Relaxed structures from a DFT study of these cases:
- an O vacancy with added 2 F near the interface of amorphous Al2O3 on amorphous InGaZn4O7
- an O vacancy near the interface of amorphous Al2O3 on amorphous InGaZn4O7

They can include metastable forms and reference structures, such as a clean host or a free molecule. Learned potentials proposed many of the starting structures, and made any amorphous part.

A periodic cell (Al52F2Ga11In11O154Zn44), relaxed in r2SCAN:
274
Lattice="11 0 0 0 11 0 0 0 25.5228" pbc="T T T"
O 2.163 0.318 0.005
Al 3.614 1.339 0.037
O 8.389 7.65 0.147
Zn 10.322 7.849 0.05
O 5.537 4.06 0.182
Zn 0.567 1.359 0.268
Zn 5.065 8.727 0.358
Ga 6.661 0.514 0.488
In 7.296 5.769 0.538
Zn 2.135 7.058 0.539
O 6.964 9.723 0.573
Al 0.686 4.668 0.718
O 3.195 8.844 0.811
O 2.403 5.23 1.303
Zn 8.635 2.378 1.36
O 5.941 7.217 1.426
O 3.932 1.924 1.682
O 10.423 1.645 1.865
O 7.783 4.125 1.96
O 6.861 1.44 2.089
In 7.772 8.465 2.095
O 1.045 7.608 2.206
In 5.683 3.243 2.257
O 10.973 4.545 2.357
Zn 4.495 6.65 2.507
Zn 2.394 9.01 2.684
O 8.831 6.796 2.795
Zn 10.744 10.974 2.819
O 9.53 9.492 2.889
Zn 1.405 5.856 2.961
O 1.681 10.761 3.018
Ga 3.059 1.012 3.058
Zn 0.34 2.773 3.271
O 4.739 4.936 3.255
Zn 10.476 7.799 3.464
In 9.025 4.881 3.6
O 6.944 9.616 3.602
O 3.781 7.968 3.689
O 4.406 0.043 3.83
Zn 6.302 0.672 3.823
O 2.178 2.454 3.868
O 5.507 2.61 4.341
Zn 5.348 8.942 4.472
Ga 8.64 10.052 4.559
O 2.023 5.494 4.701
O 10.284 0.189 4.811
O 10.18 3.344 4.774
In 3.438 3.825 4.755
Zn 5.737 5.724 4.801
O 0.88 8.378 4.87
O 7.556 5.006 5.183
O 9.977 6.23 5.189
Zn 2.596 7.39 5.178
O 7.663 0.481 5.309
Zn 0.933 10.302 5.356
O 6.337 7.367 5.545
Zn 4.271 0.467 5.724
O 8.92 8.631 5.699
Zn 9.449 1.617 5.902
In 0.362 4.772 5.875
Ga 8.13 6.861 5.858
O 4.696 4.676 6.111
O 2.431 0.201 6.234
In 6.49 3.247 6.169
O 5.142 9.772 6.199
In 10.699 7.882 6.617
O 1.878 3.554 6.708
O 3.282 7.786 6.911
Zn 6.686 10.85 6.9
O 5.384 1.486 6.997
Zn 1.563 1.637 7.085
O 8.207 2.449 7.155
Zn 5.37 8.192 7.272
O 0.703 9.495 7.439
O 0.612 6.156 7.517
Zn 2.754 9.606 7.509
O 10.73 1.494 7.602
O 8.742 6.942 7.709
Zn 4.73 5.138 7.995
O 6.302 4.065 8.198
Zn 2.376 6.781 8.263
O 6.786 9.665 8.426
O 5.632 6.785 8.538
Zn 4.278 1.183 8.566
Zn 9.735 2.867 8.553
Ga 2.03 3.829 8.568
Zn 0.037 10.849 8.65
Zn 7.019 2.373 8.799
Zn 7.353 5.653 8.834
O 2.607 2.108 8.917
O 3.873 10.305 8.939
Zn 10.296 5.718 9.007
O 3.171 5.126 9.149
In 8.355 8.528 9.159
O 8.833 4.48 9.329
O 0.444 3.986 9.45
O 9.528 10.15 9.709
O 5.717 1.406 9.924
O 2.372 7.747 9.871
O 8.587 2.053 10.069
Zn 5.717 10.237 10.077
O 1.185 10.962 10.247
O 10.447 7.165 10.274
O 7.555 7.08 10.42
Zn 5.549 7.279 10.405
In 2.87 9.611 10.717
Ga 8.575 0.389 10.835
In 2.154 1.691 10.993
Ga 8.443 3.684 11.103
Ga 1.092 7.276 11.073
Zn 3.487 5.109 11.244
O 6.617 3.913 11.322
O 4.793 8.844 11.252
O 7.193 10.367 11.348
Ga 5.427 2.479 11.383
Zn 0.438 4.393 11.407
Zn 10.8 9.991 11.42
O 3.723 3.187 11.527
Zn 8.992 6.956 11.748
O 3.504 0.318 11.818
O 9.627 4.937 11.832
O 4.959 6.142 11.943
O 1.72 5.774 12.043
O 1.209 8.825 12.059
O 9.799 0.439 12.188
O 0.746 2.657 12.182
O 9.412 8.661 12.648
Zn 6.484 5.298 12.764
O 8.451 2.637 12.859
Zn 4.751 7.839 12.986
Zn 7.747 9.576 13.017
O 5.65 1.62 13.111
Ga 10.186 1.997 13.149
Al 4.147 0.524 13.418
O 8.014 6.232 13.59
Zn 0.016 8.582 13.7
Zn 9.669 5.269 13.788
O 3.014 7.521 13.857
Zn 4.311 3.263 14.034
Al 2.003 6.063 14.017
Ga 7.118 2.418 14.1
O 6.359 8.313 14.094
Zn 1.59 2.65 14.155
O 2.713 4.411 14.206
O 0.211 6.655 14.197
O 3.219 1.644 14.302
O 6.188 4.067 14.315
O 4.244 9.964 14.318
O 0.21 1.226 14.418
O 10.491 3.696 14.387
O 7.212 10.639 14.585
O 1.251 9.612 14.837
Al 2.87 8.905 14.926
Al 7.586 7.3 14.963
Al 5.804 9.748 15.245
Al 0.368 10.977 15.558
O 7.809 1.882 15.739
O 9.083 7.779 15.822
O 9.712 10.386 15.938
Al 8.139 0.173 15.956
Al 5.889 4.764 16.042
O 4.336 5.682 15.971
O 1.804 6 15.955
Al 0.156 6.699 16.03
O 4.586 3.238 16.129
Al 10.738 3.738 16.106
Al 2.95 4.426 16.119
O 1.48 3.237 16.24
O 6.819 6.358 16.211
O 5.322 0.135 16.535
O 10.098 5.385 16.574
O 3.2 8.391 16.569
O 6.43 8.894 16.679
O 7.388 4.133 16.971
Al 9.727 8.937 16.967
O 0.886 0.519 17.066
Al 4.821 1.766 17.069
O 0.334 8.175 17.052
O 9.839 2.822 17.245
Al 3.51 6.483 17.376
Al 1.599 1.985 17.523
Al 7.945 2.498 17.52
Al 8.541 5.346 17.531
O 7.742 0.033 17.702
Al 6.425 7.443 17.778
Al 1.926 8.631 17.804
O 3.272 1.519 17.906
O 3.049 4.721 17.897
Al 6.09 10.24 17.965
O 6.147 2.311 18.17
O 5.03 6.517 18.389
O 7.789 6.588 18.556
O 2.428 7.185 18.608
O 9.444 9.39 18.662
O 2.222 10.015 18.807
O 1.078 2.933 18.915
O 5.935 8.798 19.034
O 8.752 1.891 19.115
Al 10.18 3.043 19.108
O 9.169 4.554 19.081
Al 8.934 0.122 19.244
Al 3.321 0.33 19.219
O 5.075 0.113 19.306
Al 2.491 4.185 19.454
Al 5.726 3.086 19.679
O 6.441 4.679 20.027
Al 5.175 5.918 20.042
O 3.928 3.111 20.055
O 1.123 5.289 20.055
Al 8.176 5.58 20.15
O 0.704 8.389 20.11
Al 9.971 8.468 20.068
O 10.685 0.242 20.194
Al 2.007 6.961 20.315
Al 1.171 10.127 20.371
O 9.311 6.957 20.496
Al 5.003 8.649 20.537
O 7.704 10.718 20.503
O 3.546 5.591 20.601
Al 6.091 0.339 20.842
O 2.429 0.422 20.751
O 10.517 3.008 20.954
O 3.275 8.36 20.963
O 5.885 2.059 21.099
O 5.826 7.156 21.14
Al 0.572 4.346 21.409
O 9.526 9.166 21.646
Al 10.736 1.385 21.656
O 5.3 9.967 21.651
Al 4.238 2.622 21.797
O 2.192 3.738 22.012
O 8.397 5.426 22.018
O 1.811 6.666 22.132
Al 9.017 7.176 22.231
Al 8.317 10.396 22.201
O 0.948 10.058 22.309
O 9.214 0.929 22.375
Al 2.352 0.299 22.543
Al 3.266 5.347 22.464
O 3.975 1.115 22.708
O 4.668 4.1 22.736
Al 2.934 8.078 22.746
O 1.079 1.593 22.944
O 10.846 4.879 22.926
O 6.846 0.329 23
Al 5.923 7.232 23.012
O 7.605 7.904 22.953
O 4.176 6.843 23.108
Al 9.043 4.336 23.241
O 10.41 7.5 23.334
Al 10.57 9.344 23.287
O 7.396 3.328 23.367
Al 5.081 10.605 23.359
Al 8.073 1.683 23.54
O 3.229 9.848 23.492
Al 0.821 6.324 23.659
F 9.669 2.78 23.765
Al 1.709 3.223 23.752
Al 5.988 4.215 23.895
O 8.91 9.883 23.903
O 2.286 5.072 24.068
O 6.415 5.895 24.124
O 5.737 8.863 24.068
O 1.954 7.828 24.276
Al 7.611 8.861 24.517
O 3.178 2.717 24.642
F 8.92 4.952 24.897
O 0.264 9.53 25.026
Al 2.09 9.562 25.002
O 5.037 0.389 25.098
O 8.051 1.44 25.287
O 0.7 3.218 25.296
O 0.267 6.155 25.429
Zn 3.594 4.404 25.503

A periodic cell (Al52F2Ga11In11O154Zn44), relaxed in r2SCAN:
274
Lattice="11 0 0 0 11 0 0 0 25.5228" pbc="T T T"
Al 3.513 1.321 0.023
Zn 3.654 4.449 0.009
F 9.086 4.565 0.008
Zn 0.358 1.309 0.098
O 8.499 7.683 0.132
O 5.659 4.221 0.199
Zn 4.961 8.644 0.31
Zn 2.178 6.977 0.372
Zn 10.448 7.88 0.397
Al 10.763 4.555 0.462
O 7.056 9.76 0.616
Ga 6.378 0.437 0.674
In 7.312 5.754 0.705
O 3.095 8.865 0.75
Zn 8.502 2.157 1.373
O 2.963 5.609 1.414
O 5.864 7.277 1.378
O 3.933 1.838 1.672
O 10.343 1.568 1.895
O 0.85 7.582 2.099
In 7.69 8.405 2.125
O 7.731 3.816 2.17
O 10.874 4.506 2.241
O 6.762 1.248 2.277
In 5.704 3.147 2.327
Zn 4.413 6.51 2.398
O 8.344 6.453 2.505
Zn 1.396 5.699 2.637
Zn 2.351 8.902 2.613
Zn 10.647 10.882 2.763
O 9.526 9.287 2.952
O 1.631 10.679 3.029
Ga 3.024 0.96 3.059
Zn 0.287 2.741 3.195
O 4.859 4.866 3.32
In 8.912 4.774 3.63
Zn 10.571 7.728 3.602
O 3.762 7.914 3.629
O 6.942 9.536 3.682
O 2.139 2.43 3.812
O 4.335 10.963 3.857
Zn 6.247 0.574 3.985
O 5.381 2.511 4.45
O 1.978 5.469 4.49
Zn 5.259 8.907 4.468
Ga 8.624 9.986 4.605
In 3.43 3.816 4.708
O 10.255 0.133 4.779
O 10.186 3.342 4.762
Zn 5.752 5.732 4.821
O 9.947 6.304 4.941
O 0.95 8.396 4.917
Zn 2.627 7.298 5.118
Zn 1.043 10.358 5.109
O 7.569 5 5.314
O 7.662 0.407 5.392
O 6.343 7.366 5.582
Zn 4.256 0.492 5.747
In 0.369 4.822 5.737
O 8.924 8.618 5.804
Zn 9.422 1.57 5.903
Ga 8.125 6.845 5.908
O 4.647 4.688 6.115
O 2.398 0.203 6.208
In 6.427 3.241 6.21
O 5.083 9.751 6.213
In 10.744 7.968 6.647
O 1.841 3.567 6.652
O 3.277 7.726 6.871
Zn 1.513 1.647 7.026
Zn 6.645 10.792 6.952
O 5.39 1.443 7.057
O 8.187 2.455 7.146
Zn 5.35 8.15 7.265
O 0.575 6.154 7.409
Zn 2.776 9.581 7.456
O 10.7 1.471 7.589
O 0.776 9.427 7.613
O 8.765 6.881 7.728
Zn 4.685 5.131 7.993
O 6.238 4.025 8.239
Zn 2.335 6.787 8.239
Zn 9.704 2.867 8.526
Ga 1.988 3.828 8.513
O 6.768 9.602 8.459
Zn 4.241 1.172 8.593
O 5.617 6.756 8.551
Zn 0.048 10.856 8.659
Zn 7.002 2.331 8.791
O 2.572 2.113 8.894
Zn 7.303 5.613 8.859
Zn 10.253 5.717 8.937
O 3.858 10.287 8.928
O 3.118 5.118 9.135
In 8.372 8.494 9.16
O 8.801 4.468 9.332
O 0.406 4.006 9.4
O 9.519 10.141 9.711
O 5.7 1.385 9.94
O 2.4 7.705 9.877
O 8.578 2.04 10.068
Zn 5.71 10.226 10.093
O 10.44 7.148 10.237
O 1.18 10.977 10.268
O 7.543 7.069 10.43
Zn 5.535 7.284 10.403
In 2.856 9.603 10.696
Ga 8.567 0.378 10.833
In 2.167 1.699 10.982
Ga 1.082 7.262 11.046
Ga 8.442 3.679 11.096
Zn 3.479 5.12 11.211
O 6.621 3.913 11.331
O 4.78 8.843 11.258
Ga 5.433 2.482 11.38
Zn 0.427 4.395 11.359
Zn 10.8 9.996 11.408
O 7.18 10.378 11.373
O 3.731 3.196 11.535
Zn 8.994 6.948 11.736
O 3.502 0.312 11.813
O 9.626 4.939 11.825
O 4.954 6.139 11.947
O 1.71 5.771 12.037
O 1.196 8.81 12.034
O 9.784 0.422 12.2
O 0.742 2.663 12.152
O 9.406 8.644 12.658
Zn 6.496 5.31 12.755
O 8.462 2.642 12.865
Zn 4.764 7.842 12.985
Zn 7.763 9.598 13.028
O 5.654 1.624 13.116
Ga 10.195 1.992 13.128
Al 4.144 0.538 13.409
O 8.03 6.238 13.596
Zn 0.025 8.59 13.683
Zn 9.698 5.284 13.777
O 3.026 7.543 13.856
Zn 4.315 3.279 13.997
Al 2.018 6.083 13.995
Ga 7.126 2.418 14.101
Zn 1.589 2.681 14.13
O 6.359 8.324 14.114
O 2.728 4.438 14.208
O 0.238 6.673 14.206
O 3.214 1.67 14.282
O 6.195 4.072 14.302
O 4.252 9.995 14.332
O 0.216 1.243 14.414
O 10.537 3.707 14.354
O 7.232 10.645 14.61
O 1.252 9.621 14.822
Al 2.877 8.93 14.919
Al 7.617 7.329 14.95
Al 5.809 9.771 15.258
Al 0.382 10.991 15.548
O 7.813 1.89 15.749
O 9.085 7.823 15.855
Al 8.154 0.186 15.984
Al 5.903 4.766 16.018
O 4.376 5.715 15.959
O 1.847 6.035 15.974
Al 0.194 6.721 16.034
O 9.733 10.415 15.974
O 4.594 3.256 16.122
Al 10.756 3.748 16.074
Al 2.981 4.446 16.106
O 1.501 3.263 16.244
O 6.9 6.351 16.214
O 10.097 5.403 16.494
O 5.338 0.163 16.566
O 3.211 8.435 16.569
O 6.428 8.928 16.697
O 7.387 4.133 16.944
O 0.951 0.516 17.046
Al 9.752 8.969 17.008
Al 4.838 1.797 17.078
O 0.353 8.193 17.072
O 9.872 2.816 17.213
Al 3.519 6.523 17.348
Al 8.492 5.437 17.386
Al 1.627 1.996 17.514
Al 7.963 2.523 17.523
O 7.768 0.065 17.746
Al 6.433 7.498 17.778
Al 1.946 8.68 17.814
O 3.299 1.547 17.937
O 3.104 4.745 17.886
Al 6.11 10.288 18
O 6.166 2.323 18.185
O 5.041 6.578 18.379
O 7.816 6.657 18.507
O 2.459 7.226 18.604
O 9.509 9.45 18.713
O 1.104 2.943 18.917
O 9.199 4.632 18.948
O 2.228 10.048 18.852
Al 10.212 3.134 19.038
O 8.79 1.955 19.137
O 5.979 8.838 19.061
Al 8.966 0.174 19.307
Al 3.343 0.362 19.261
O 5.101 0.142 19.378
Al 2.557 4.191 19.428
Al 5.744 3.099 19.693
O 6.464 4.707 19.949
O 1.199 5.31 20.003
Al 8.193 5.628 20.008
Al 5.207 5.944 20.02
O 3.958 3.119 20.08
Al 9.996 8.5 20.13
O 0.731 8.404 20.159
O 10.715 0.365 20.265
Al 2.058 6.979 20.306
Al 1.181 10.161 20.437
O 9.21 7.046 20.536
Al 5.03 8.664 20.544
O 3.607 5.603 20.619
O 7.745 10.764 20.583
O 2.462 0.435 20.796
Al 6.126 0.395 20.932
O 10.523 3.219 20.915
O 3.307 8.351 20.972
O 5.924 2.12 21.149
O 5.851 7.164 21.147
Al 0.741 4.432 21.416
Al 10.775 1.53 21.641
O 9.64 9.358 21.619
O 5.375 9.947 21.691
O 8.467 5.227 21.808
Al 4.262 2.682 21.863
O 2.32 3.757 22.042
O 1.825 6.592 22.111
Al 8.084 9.971 22.206
Al 8.966 6.923 22.28
O 0.989 10.073 22.378
O 9.256 1.853 22.461
Al 9.156 3.723 22.451
Al 3.358 5.359 22.509
Al 2.363 0.339 22.586
Al 2.948 8.082 22.739
O 4.008 1.138 22.754
O 4.806 4.135 22.812
O 7.665 8.078 22.779
O 1.1 1.679 22.89
O 10.87 4.674 22.949
O 6.891 0.287 23.008
Al 5.976 7.273 23.024
O 4.222 6.879 23.155
O 10.381 7.421 23.217
Al 10.551 9.298 23.276
Al 5.065 10.575 23.404
O 7.657 3.352 23.461
O 3.269 9.82 23.471
Al 0.799 6.316 23.648
Al 8.049 1.564 23.791
Al 1.688 3.312 23.805
Al 6.215 4.269 23.928
O 8.9 9.964 23.852
O 2.319 5.121 24.082
O 6.689 5.969 24.053
O 5.83 8.842 24.106
O 1.894 7.843 24.191
Al 7.686 8.911 24.63
O 3.154 2.775 24.706
F 9.586 1.314 24.841
O 0.211 9.472 25.025
Al 2.027 9.573 24.953
O 4.858 0.213 25.154
O 0.573 3.229 25.228
O 2.042 0.35 25.385
O 7.293 1.741 25.38
O 0.271 6.126 25.404

A periodic cell (Al52F2Ga11In11O154Zn44), relaxed in r2SCAN:
274
Lattice="11 0 0 0 11 0 0 0 25.5228" pbc="T T T"
Zn 3.553 4.468 0.045
Al 3.717 1.42 0.104
O 5.586 4.101 0.194
O 8.371 7.538 0.156
O 2.352 0.37 0.279
Al 10.852 4.418 0.36
Zn 2.167 7.048 0.394
Zn 5.07 8.691 0.393
Ga 6.736 0.489 0.479
In 7.158 5.737 0.588
O 7.039 9.703 0.598
O 3.195 8.839 0.816
Zn 10.166 7.27 0.912
Zn 8.653 2.27 1.438
O 2.942 5.65 1.434
O 5.938 7.227 1.522
O 4.045 1.992 1.744
O 10.441 1.567 1.805
O 7.79 4.092 1.984
O 6.926 1.391 2.104
O 10.867 4.451 2.14
O 0.837 7.577 2.109
In 7.726 8.433 2.143
In 5.744 3.219 2.315
Zn 4.364 6.541 2.443
Zn 1.361 5.697 2.639
O 8.984 6.731 2.582
Zn 2.345 8.919 2.644
Zn 10.726 10.93 2.78
O 9.521 9.426 2.922
Ga 3.053 0.964 2.982
O 1.67 10.681 3.103
Zn 0.348 2.726 3.157
O 4.861 4.895 3.331
In 9.014 4.859 3.607
Zn 10.487 7.78 3.658
O 3.754 7.936 3.666
O 6.935 9.576 3.658
O 4.41 0.014 3.788
Zn 6.324 0.629 3.829
O 2.182 2.43 3.789
O 5.557 2.526 4.381
Zn 5.25 8.968 4.45
O 1.962 5.458 4.481
Ga 8.655 10.041 4.584
O 10.219 3.361 4.686
In 3.433 3.831 4.684
O 10.294 0.177 4.796
Zn 5.736 5.767 4.846
O 0.93 8.376 4.901
O 9.977 6.256 5.11
Zn 2.6 7.296 5.131
O 7.577 5.035 5.198
Zn 1.034 10.338 5.219
O 7.672 0.444 5.345
O 6.371 7.388 5.591
Zn 4.303 0.541 5.672
O 8.976 8.608 5.697
In 0.389 4.797 5.788
Zn 9.462 1.587 5.907
Ga 8.152 6.859 5.914
O 4.665 4.657 6.098
O 2.466 0.24 6.193
In 6.491 3.249 6.168
O 5.059 9.774 6.203
O 1.871 3.57 6.664
In 10.751 7.939 6.673
O 3.297 7.726 6.864
Zn 6.647 10.813 6.901
O 5.409 1.473 7.021
Zn 1.558 1.643 7.047
O 8.235 2.483 7.128
Zn 5.393 8.174 7.263
Zn 2.854 9.604 7.41
O 0.62 6.152 7.463
O 0.796 9.505 7.473
O 10.737 1.495 7.591
O 8.791 6.948 7.732
Zn 4.713 5.122 7.981
O 6.291 4.052 8.19
Zn 2.384 6.79 8.251
O 6.771 9.605 8.405
Zn 9.739 2.879 8.54
Ga 2.012 3.833 8.531
O 5.626 6.76 8.545
Zn 4.267 1.185 8.566
Zn 0.079 10.855 8.642
Zn 7.021 2.359 8.776
O 2.595 2.114 8.896
Zn 7.324 5.637 8.87
O 3.88 10.301 8.928
Zn 10.281 5.726 8.966
O 3.155 5.118 9.136
In 8.358 8.527 9.199
O 8.82 4.484 9.33
O 0.428 3.998 9.418
O 9.545 10.159 9.684
O 5.721 1.398 9.921
O 2.384 7.727 9.873
O 8.584 2.051 10.054
Zn 5.707 10.228 10.063
O 10.444 7.16 10.256
O 1.189 10.975 10.26
O 7.544 7.069 10.434
Zn 5.532 7.277 10.405
In 2.864 9.61 10.695
Ga 8.581 0.385 10.813
In 2.165 1.7 10.989
Ga 8.439 3.681 11.097
Ga 1.087 7.27 11.063
Zn 3.479 5.11 11.23
O 6.615 3.914 11.318
O 4.786 8.843 11.253
O 7.217 10.32 11.303
Ga 5.429 2.475 11.377
Zn 0.43 4.392 11.38
Zn 10.804 10.001 11.418
O 3.726 3.187 11.514
O 3.509 0.313 11.812
O 9.624 4.935 11.829
Zn 8.995 6.946 11.752
O 4.95 6.139 11.946
O 1.711 5.768 12.035
O 1.204 8.821 12.046
O 9.784 0.435 12.185
O 0.74 2.661 12.169
O 9.41 8.657 12.641
Zn 6.48 5.299 12.762
O 8.451 2.638 12.854
Zn 4.746 7.84 12.988
Zn 7.746 9.579 13.012
O 5.654 1.616 13.106
Ga 10.187 1.994 13.142
Al 4.146 0.519 13.414
O 8.011 6.226 13.594
Zn 0.018 8.582 13.69
Zn 9.667 5.26 13.786
O 3.009 7.519 13.858
Zn 4.311 3.264 14.037
Al 1.994 6.061 14.011
Ga 7.118 2.421 14.098
O 6.357 8.315 14.102
Zn 1.586 2.654 14.153
O 2.713 4.411 14.204
O 0.201 6.655 14.187
O 3.218 1.648 14.291
O 6.187 4.069 14.315
O 4.242 9.965 14.33
O 0.215 1.218 14.405
O 10.489 3.688 14.392
O 7.213 10.641 14.585
O 1.25 9.607 14.837
Al 2.868 8.898 14.936
Al 7.587 7.299 14.965
Al 5.807 9.751 15.255
Al 0.371 10.977 15.556
O 7.809 1.889 15.739
O 9.089 7.777 15.821
O 1.787 5.992 15.944
O 9.713 10.389 15.939
Al 8.141 0.179 15.957
Al 5.889 4.766 16.045
O 4.334 5.686 15.975
Al 0.143 6.702 16.021
O 4.587 3.244 16.129
Al 10.735 3.74 16.112
Al 2.94 4.437 16.117
O 1.477 3.238 16.243
O 6.817 6.364 16.219
O 5.326 0.141 16.549
O 10.092 5.385 16.578
O 3.193 8.373 16.577
O 6.446 8.907 16.694
O 7.388 4.136 16.979
Al 9.729 8.94 16.968
O 0.89 0.525 17.063
Al 4.828 1.777 17.073
O 0.333 8.17 17.053
O 9.836 2.828 17.258
Al 3.523 6.487 17.386
Al 1.601 1.989 17.528
Al 7.946 2.495 17.53
Al 8.538 5.351 17.538
O 7.747 0.063 17.709
Al 6.423 7.451 17.788
Al 1.919 8.614 17.824
O 3.28 1.536 17.913
O 3.043 4.727 17.898
Al 6.101 10.254 17.983
O 6.145 2.328 18.18
O 5.037 6.511 18.403
O 7.793 6.604 18.56
O 2.446 7.175 18.624
O 9.44 9.401 18.659
O 2.254 10.014 18.793
O 1.076 2.945 18.919
O 5.917 8.805 19.044
O 8.758 1.901 19.139
Al 10.179 3.06 19.12
O 9.165 4.568 19.096
Al 3.345 0.332 19.207
O 5.098 0.131 19.326
Al 8.941 0.13 19.258
Al 2.473 4.192 19.449
Al 5.727 3.115 19.683
O 6.44 4.707 20.047
O 0.714 8.386 20.043
O 3.927 3.157 20.068
O 1.128 5.293 20.085
Al 5.163 5.938 20.07
Al 9.985 8.481 20.06
O 10.712 0.243 20.195
Al 8.175 5.614 20.154
Al 2.016 6.97 20.332
Al 1.207 10.114 20.36
O 9.322 6.973 20.501
O 7.709 10.713 20.515
O 3.535 5.635 20.647
Al 4.987 8.678 20.555
O 2.456 0.444 20.726
Al 6.11 0.362 20.878
O 10.526 3.026 20.975
O 3.255 8.401 20.978
O 5.89 2.093 21.107
O 5.793 7.182 21.17
Al 0.577 4.365 21.448
Al 10.749 1.386 21.649
O 9.554 9.168 21.647
O 5.295 9.989 21.678
Al 4.243 2.661 21.803
O 8.377 5.479 22.034
O 2.181 3.758 22.067
O 1.787 6.707 22.164
Al 9.034 7.251 22.234
O 1.05 9.962 22.242
Al 8.333 10.364 22.218
O 9.233 0.899 22.369
Al 2.388 0.287 22.506
Al 3.251 5.407 22.514
O 3.981 1.16 22.717
O 4.667 4.146 22.746
Al 2.857 8.169 22.762
O 1.113 1.548 22.935
O 10.803 4.931 22.944
O 7.592 7.956 22.934
O 6.859 0.356 22.98
Al 5.901 7.29 23.034
Al 9.031 4.332 23.169
O 4.13 6.937 23.173
O 7.419 3.364 23.396
O 10.392 7.548 23.365
Al 10.632 9.376 23.359
Al 5.106 10.635 23.39
Al 8.087 1.681 23.52
O 3.268 9.914 23.542
F 9.684 2.78 23.626
Al 0.76 6.4 23.672
Al 1.755 3.199 23.785
Al 5.985 4.239 23.901
O 8.928 9.881 23.925
O 2.277 5.122 24.106
O 6.447 5.919 24.112
O 5.764 8.889 24.121
O 1.807 7.988 24.288
Al 7.677 8.821 24.55
O 3.224 2.78 24.703
O 0.404 10.114 24.863
O 5.117 0.46 25.101
F 9.161 4.661 25.114
Al 2.161 9.714 25.062
O 0.627 3.046 25.202
O 8.098 1.456 25.271
O 0.294 6.047 25.446
Zn 0.461 1.04 25.485
